Relaxed point defects in NaNiAsO4 (R-3)

Each is one defect in a periodic cell, named by the atoms that it adds and removes. Nearby atoms may have rearranged, and its site needn't be the most stable one. Unless it was free, the lattice is the bulk crystal's, which may come from another functional.

One O vacancy (As16Na16Ni16O63), relaxed in PBEsol:
111
Lattice="-4.9397 -2.8448 8.8144 4.9297 5.6883 8.8085 -19.7385 -0.0004 0.0112" pbc="T T T"
O -18.107 0.039 1.239
O -13.146 0.023 1.194
O -8.224 0.04 1.189
O -3.296 0.039 1.229
As -14.789 0.001 1.74
As -9.874 -0.008 1.71
As -4.949 0.016 1.734
As -19.754 -0.005 1.947
Na -12.346 1.405 3.198
Na -7.337 1.474 3.189
Na -17.017 1.559 3.201
Na -2.79 1.587 3.223
O -9.913 -0.08 3.377
O -14.777 0.075 3.409
O -4.964 0.137 3.402
O -17.418 1.347 5.4
O -7.446 1.352 5.41
O -2.295 1.389 5.409
O -12.278 1.487 5.419
Na -14.818 -0.084 5.632
Na -5.015 -0.128 5.635
Na -9.855 0.129 5.603
Na -19.749 0.011 5.694
As -17.304 1.415 7.07
As -12.338 1.44 7.085
As -7.408 1.408 7.075
As -2.442 1.404 7.078
O -14.015 -1.411 7.594
O -9.071 -1.397 7.596
O -16.431 0.012 7.6
O -11.484 0.021 7.602
O -6.545 0.017 7.636
O -13.993 1.392 7.588
O -9.056 1.402 7.617
O -4.099 1.369 7.572
O -16.497 2.859 7.572
O -6.608 2.86 7.583
O -1.675 2.859 7.636
O -13.947 4.278 7.627
O -9.03 4.293 7.575
O -4.07 4.273 7.581
O -18.947 -1.392 7.656
O -4.148 -1.398 7.651
O -1.618 -0.003 7.655
O -18.933 1.39 7.659
O -11.563 2.874 7.669
O 0.855 4.292 7.676
Ni -12.343 -1.426 8.736
Ni -4.931 2.826 8.728
Ni -22.231 -1.449 8.813
Ni -17.271 -1.424 8.769
Ni -7.385 -1.438 8.79
Ni -14.812 0.002 8.83
Ni -9.873 0.007 8.841
Ni -14.82 2.865 8.771
Ni -9.877 2.855 8.763
Ni -0.003 2.851 8.787
Ni -7.408 4.264 8.832
Ni -19.744 -0.001 8.89
Ni -4.941 -0.02 8.9
Ni -12.362 4.289 8.913
Ni -2.473 4.266 8.86
Ni 2.488 4.275 8.895
O -5.726 4.241 9.948
O -20.59 -1.442 10.012
O -15.657 -1.433 10.005
O -10.736 -1.433 9.964
O -5.796 -1.446 10.014
O -18.068 -0.028 10.03
O -13.136 -0.025 9.953
O -8.208 -0.014 9.977
O -3.264 -0.013 10.045
O -15.635 1.446 9.97
O -10.69 1.457 10.03
O -5.757 1.471 10.027
O -0.822 1.463 10.013
O -18.131 2.826 10.041
O -13.207 2.82 10.035
O -8.253 2.835 9.985
O -3.338 2.833 10.004
O -15.592 4.248 10.003
O -10.655 4.244 10.033
O -0.813 4.246 10.051
As -17.267 1.417 10.549
As -12.347 1.405 10.531
As -7.409 1.422 10.528
As -2.47 1.436 10.548
Na -14.818 2.497 12.026
Na -9.794 2.782 11.99
Na -0.062 2.785 12.021
Na -4.915 2.957 12.006
O -12.412 1.318 12.2
O -17.185 1.4 12.217
O -7.509 1.393 12.197
O -2.405 1.45 12.218
O -4.922 2.731 14.235
O -9.947 2.86 14.208
O -14.803 2.991 14.218
O 0.017 2.889 14.254
Na -7.246 1.398 14.428
Na -12.294 1.48 14.429
Na -17.363 1.413 14.456
Na -2.547 1.486 14.455
As -9.881 2.831 15.875
As -4.931 2.839 15.903
As -0.009 2.846 15.929
As -14.823 2.872 15.888
O -16.463 2.805 16.43
O -11.524 2.807 16.428
O -6.585 2.8 16.419
O -1.667 2.801 16.42
